Relaxed structures: CaSnO3/PbZr0.25Sn0.75O3 on NdScO3(001)

Each layer is strained to the substrate's lattice, and an alloy is one ordered cell. In a superlattice, the layers' middles were held while the interfaces relaxed.

Bulk PbZr0.25Sn0.75O3, strained in its (001) plane, started from a⁻a⁻c⁺ tilts (PbZr0.25Sn0.75O3), relaxed in r2SCAN:
{"group": "P-1", "cell": {"a": 5.683, "b": 5.683, "c": 8.322, "alpha": 90.01, "beta": 90.11, "gamma": 90.0}, "sites": [["O", "2i", 0.0034, 0.0502, 0.7466], ["O", "2i", 0.2056, 0.7044, 0.5259], ["O", "2i", 0.2126, 0.7076, 0.9762], ["O", "2i", 0.2914, 0.2132, 0.0227], ["O", "2i", 0.2952, 0.2046, 0.4767], ["O", "2i", 0.4874, 0.5571, 0.2521], ["Pb", "2i", 0.0197, 0.5032, 0.2514], ["Pb", "2i", 0.484, 0.0037, 0.7478], ["Sn", "1b", 0, 0, 0.5], ["Sn", "1e", 0.5, 0.5, 0], ["Sn", "1h", 0.5, 0.5, 0.5], ["Zr", "1a", 0, 0, 0]]}
